Relaxed structures: ZnCdSn2P2As2

A uniaxial stress strained ZnCdSn2P2As2 along [001]. Positive strain is tensile. Indices refer to the conventional cell of the ordered crystal (C2). The atoms and the rest of the lattice relaxed, so that the only stress is the imposed one.

ZnCdSn2P2As2 (C2), relaxed in r2SCAN:
{"group": "C2", "cell": {"a": 8.296, "b": 11.728, "c": 5.86, "beta": 134.65}, "sites": [["As", "4c", 0.2377, 0.5055, 0.9722], ["Cd", "2a", 0, 0.866, 0], ["P", "4c", 0.2479, 0.745, 0.5108], ["Sn", "2a", 0, 0.3732, 0], ["Sn", "2b", 0, 0.1258, 0.5], ["Zn", "2b", 0, 0.634, 0.5]]}

ZnCdSn2P2As2 (C2), +1% uniaxial strain along [001], relaxed in r2SCAN:
{"group": "C2", "cell": {"a": 8.324, "b": 11.688, "c": 5.882, "beta": 134.67}, "sites": [["As", "4c", 0.2358, 0.2445, 0.9735], ["Cd", "2a", 0, 0.3836, 0], ["P", "4c", 0.2371, 0.005, 0.4898], ["Sn", "2a", 0, 0.877, 0], ["Sn", "2b", 0, 0.6239, 0.5], ["Zn", "2b", 0, 0.1164, 0.5]]}

ZnCdSn2P2As2 (C2), +1% uniaxial strain along [001], relaxed in PBEsol:
{"group": "C2", "cell": {"a": 8.275, "b": 11.65, "c": 5.85, "beta": 134.71}, "sites": [["As", "4c", 0.2318, 0.2446, 0.9697], ["Cd", "2a", 0, 0.3843, 0], ["P", "4c", 0.2374, 0.0049, 0.4924], ["Sn", "2a", 0, 0.8767, 0], ["Sn", "2b", 0, 0.6241, 0.5], ["Zn", "2b", 0, 0.1156, 0.5]]}

ZnCdSn2P2As2 (C2), +1% uniaxial strain along [001], relaxed in HSE06:
{"group": "C2", "cell": {"a": 8.348, "b": 11.685, "c": 5.898, "beta": 134.71}, "sites": [["As", "4c", 0.2387, 0.245, 0.9775], ["Cd", "2a", 0, 0.3832, 0], ["P", "4c", 0.2385, 0.0046, 0.4886], ["Sn", "2a", 0, 0.8773, 0], ["Sn", "2b", 0, 0.6235, 0.5], ["Zn", "2b", 0, 0.1168, 0.5]]}

ZnCdSn2P2As2 (C2), +2% uniaxial strain along [001], relaxed in r2SCAN:
{"group": "C2", "cell": {"a": 8.352, "b": 11.649, "c": 5.863, "beta": 134.3}, "sites": [["As", "4c", 0.237, 0.2445, 0.9748], ["Cd", "2a", 0, 0.3833, 0], ["P", "4c", 0.2371, 0.0051, 0.4903], ["Sn", "2a", 0, 0.8772, 0], ["Sn", "2b", 0, 0.6235, 0.5], ["Zn", "2b", 0, 0.1168, 0.5]]}

ZnCdSn2P2As2 (C2), +2% uniaxial strain along [001], relaxed in PBEsol:
{"group": "C2", "cell": {"a": 8.303, "b": 11.611, "c": 5.83, "beta": 134.33}, "sites": [["As", "4c", 0.2331, 0.2446, 0.971], ["Cd", "2a", 0, 0.384, 0], ["P", "4c", 0.2375, 0.0049, 0.493], ["Sn", "2a", 0, 0.877, 0], ["Sn", "2b", 0, 0.6238, 0.5], ["Zn", "2b", 0, 0.116, 0.5]]}

ZnCdSn2P2As2 (C2), +2% uniaxial strain along [001], relaxed in HSE06:
{"group": "C2", "cell": {"a": 8.377, "b": 11.646, "c": 5.88, "beta": 134.34}, "sites": [["As", "4c", 0.2399, 0.245, 0.9787], ["Cd", "2a", 0, 0.3829, 0], ["P", "4c", 0.2386, 0.0046, 0.4891], ["Sn", "2a", 0, 0.8775, 0], ["Sn", "2b", 0, 0.6232, 0.5], ["Zn", "2b", 0, 0.1171, 0.5]]}

ZnCdSn2P2As2 (C2), +3% uniaxial strain along [001], relaxed in r2SCAN:
{"group": "C2", "cell": {"a": 8.381, "b": 11.611, "c": 5.845, "beta": 133.93}, "sites": [["As", "4c", 0.2382, 0.2445, 0.976], ["Cd", "2a", 0, 0.383, 0], ["P", "4c", 0.2372, 0.0051, 0.4908], ["Sn", "2a", 0, 0.8775, 0], ["Sn", "2b", 0, 0.6232, 0.5], ["Zn", "2b", 0, 0.1172, 0.5]]}

ZnCdSn2P2As2 (C2), +3% uniaxial strain along [001], relaxed in PBEsol:
{"group": "C2", "cell": {"a": 8.33, "b": 11.577, "c": 5.809, "beta": 133.95}, "sites": [["As", "4c", 0.2343, 0.2446, 0.9723], ["Cd", "2a", 0, 0.3837, 0], ["P", "4c", 0.2375, 0.005, 0.4937], ["Sn", "2a", 0, 0.8772, 0], ["Sn", "2b", 0, 0.6235, 0.5], ["Zn", "2b", 0, 0.1164, 0.5]]}

ZnCdSn2P2As2 (C2), +3% uniaxial strain along [001], relaxed in HSE06:
{"group": "C2", "cell": {"a": 8.406, "b": 11.608, "c": 5.862, "beta": 133.97}, "sites": [["As", "4c", 0.2411, 0.245, 0.9799], ["Cd", "2a", 0, 0.3825, 0], ["P", "4c", 0.2386, 0.0046, 0.4896], ["Sn", "2a", 0, 0.8778, 0], ["Sn", "2b", 0, 0.6229, 0.5], ["Zn", "2b", 0, 0.1175, 0.5]]}

ZnCdSn2P2As2 (C2), +3% uniaxial strain along [001], other dimensions held, relaxed in r2SCAN:
{"group": "C2", "cell": {"a": 8.42, "b": 11.728, "c": 5.903, "beta": 134.2}, "sites": [["As", "4c", 0.2383, 0.2446, 0.9762], ["Cd", "2a", 0, 0.383, 0], ["P", "4c", 0.2373, 0.005, 0.4901], ["Sn", "2a", 0, 0.8774, 0], ["Sn", "2b", 0, 0.6234, 0.5], ["Zn", "2b", 0, 0.117, 0.5]]}

ZnCdSn2P2As2 (C2), +3% uniaxial strain along [001], other dimensions held, relaxed in PBEsol:
{"group": "C2", "cell": {"a": 8.372, "b": 11.69, "c": 5.871, "beta": 134.24}, "sites": [["As", "4c", 0.2343, 0.2447, 0.9724], ["Cd", "2a", 0, 0.3837, 0], ["P", "4c", 0.2376, 0.0049, 0.493], ["Sn", "2a", 0, 0.8772, 0], ["Sn", "2b", 0, 0.6236, 0.5], ["Zn", "2b", 0, 0.1163, 0.5]]}

ZnCdSn2P2As2 (C2), +3% uniaxial strain along [001], other dimensions held, relaxed in HSE06:
{"group": "C2", "cell": {"a": 8.444, "b": 11.725, "c": 5.917, "beta": 134.24}, "sites": [["As", "4c", 0.2412, 0.2451, 0.9802], ["Cd", "2a", 0, 0.3826, 0], ["P", "4c", 0.2388, 0.0045, 0.4888], ["Sn", "2a", 0, 0.8777, 0], ["Sn", "2b", 0, 0.6231, 0.5], ["Zn", "2b", 0, 0.1174, 0.5]]}
